Relaxed surfaces of BiGdFe2O6 (R3)

Miller indices refer to the conventional cell with roughly a = 5.5 Å, c = 13.7 Å. A slab's termination, or an adsorbate's site, needn't be the most stable one. Unless it was free, the lattice is the bulk crystal's, which may come from another functional.

A (0001) slab (3 Bi, 6 Fe, 3 Gd and 18 O atoms, net moment 21 μB), relaxed in r2SCAN with the first 10 atoms held:
30
Lattice="5.5199 0 0 -2.7599 4.7804 0 0 0 28.2662" pbc="T T F"
Fe 0 3.187 12.246
O -0.499 1.509 13.169
O 1.703 3.594 13.169
O -1.204 4.458 13.169
Gd 2.76 1.593 13.674
Fe 0 0 14.575
O 3.881 0.47 15.488
O 1.227 1.184 15.488
O 3.172 3.126 15.488
Bi 0 3.187 16.02
Fe 0 0 8.189
O 1.723 0.315 8.56
O 4.386 1.335 8.56
O 2.171 3.131 8.56
Gd 0 3.187 9.228
Fe 2.76 1.593 9.855
O 1.153 2.052 10.903
O -1.559 2.756 10.903
O 0.406 4.752 10.903
Bi 0 0 11.52
Fe 2.76 1.593 16.84
O -0.986 1.945 17.695
O 1.569 2.954 17.695
O -0.583 4.662 17.695
Gd 0 0 18.489
Fe 0 3.187 19.108
O 0.862 1.638 19.975
O -1.772 3.215 19.975
O 0.91 4.708 19.975
Bi 2.76 1.593 20.879

A (01-12) slab (3 Bi, 6 Fe, 3 Gd and 18 O atoms, net moment 21 μB), relaxed in r2SCAN with the first 10 atoms held:
30
Lattice="5.5199 0 0 0 5.56 0 0 0 25.4227" pbc="T T F"
O 0.412 2.325 11.611
O 2.261 5.058 11.607
Gd 0 5.521 11.827
Bi 2.76 2.797 11.866
O 4.316 4.009 13.107
O 3.987 1.212 13.202
Fe 0 2.524 13.62
Fe 2.76 5.346 13.649
O 1.121 0.803 13.787
O 1.703 3.514 13.816
O 4.978 2.198 7.653
O 3.252 5.033 7.686
Bi 5.333 0.07 7.882
Gd 2.887 2.822 8.052
O 1.638 1.311 9.23
O 1.176 4.059 9.263
Fe 0.072 2.55 9.723
Fe 2.683 5.33 9.702
O 4.524 0.638 9.82
O 3.888 3.517 9.892
O 5.046 2.486 15.479
O 3.077 5.174 15.503
Gd 2.728 2.747 15.815
Bi 0.07 0.009 15.93
O 1.481 1.263 17.081
O 1.238 4.038 17.19
Fe 5.379 2.665 17.403
Fe 2.856 5.356 17.414
O 4.327 0.996 17.554
O 3.895 3.765 17.625

A (10-14) slab (4 Bi, 8 Fe, 4 Gd and 24 O atoms, net moment 28 μB), relaxed in r2SCAN with the first 16 atoms held:
40
Lattice="5.5199 0 0 0 7.8347 0 0 0 26.4818" pbc="T T F"
Gd 2.76 0.029 11.707
Bi 2.76 3.986 11.652
Fe 0 1.849 11.901
Fe 0 5.737 11.943
O 0.412 3.726 12.121
O 5.021 7.639 12.167
O 1.556 1.294 13.232
O 3.987 5.305 13.25
O 4.463 1.997 13.735
O 1.121 5.886 13.665
Bi 0 0.04 14.432
Gd 0 3.918 14.487
Fe 2.76 1.791 14.722
Fe 2.76 5.738 14.681
O 2.261 3.693 14.947
O 3.172 7.615 14.901
O 3.708 5.525 7.733
Bi 4.673 7.411 7.748
O 4.154 2.22 8.119
O 0.732 6.118 8.322
Gd 5.183 4.052 8.834
Fe 2.391 5.792 9.124
Fe 2.788 1.905 9.324
O 3.212 7.68 9.294
O 2.035 3.802 9.397
O 1.316 1.4 10.524
O 4.267 5.185 10.51
O 3.916 2.073 10.895
O 1.713 5.97 11.022
O 1.215 1.404 15.938
O 4.343 5.338 15.901
O 3.926 1.981 16.547
O 1.751 5.978 16.639
Gd 2.839 0.051 17.225
Fe 0.012 5.743 17.229
Bi 2.536 3.611 17.334
Fe 0.141 1.68 17.479
O 0.345 3.8 17.514
O 5.036 7.532 17.778
O 1.798 1.696 18.415

A (01-15) slab (5 Bi, 10 Fe, 5 Gd and 30 O atoms, net moment 35 μB), relaxed in r2SCAN with the first 18 atoms held:
50
Lattice="5.5199 0 0 2.7599 9.1779 0 0 0 27.1169" pbc="T T F"
Gd 5.52 8.373 11.494
Fe 5.52 4.897 11.837
O 4.316 6.459 12.007
O 3.172 1.425 12.308
O 7.223 5.709 12.436
Bi 5.52 1.743 12.74
Fe 2.76 7.437 13.068
O 3.987 8.918 13.272
O 5.021 3.899 13.471
O 6.641 8.298 13.626
Gd 2.76 4.223 13.867
Fe 2.76 0.747 14.21
O 1.556 2.309 14.38
O 3.172 6.453 14.681
O 4.463 1.559 14.809
Bi 5.52 6.771 15.113
Fe 5.52 3.287 15.441
O 6.747 4.768 15.645
O 5.356 5.028 7.504
Bi 2.871 1.003 7.978
O 6.648 8.087 8.318
Fe 5.492 6.601 8.353
O 4.845 1.376 8.702
O 2.368 2.974 8.764
O 3.893 7.441 8.812
Gd 5.668 3.544 8.993
Fe 2.672 8.752 9.215
O 2.052 0.658 9.907
O 5.985 5.746 10.021
Bi 2.776 5.854 10.407
Fe 2.712 2.471 10.702
O 4.077 3.827 10.827
O 7.781 8.094 10.984
O 1.173 3.353 11.258
O 5.029 8.923 15.789
O 3.818 4.04 16.078
Gd 0.048 0.01 16.233
Fe 2.717 5.84 16.617
O 7.024 7.324 16.737
O 5.988 2.287 16.941
O 4.425 6.619 17.086
Bi 2.938 2.886 17.733
O 4.08 0.621 17.993
Fe 5.52 8.385 18.053
O 2.267 4.872 18.262
O 1.226 0.257 18.401
Gd 5.603 5.344 18.561
Fe 5.523 1.58 18.683
O 4.675 3.226 19.107
O 5.773 7.216 19.415
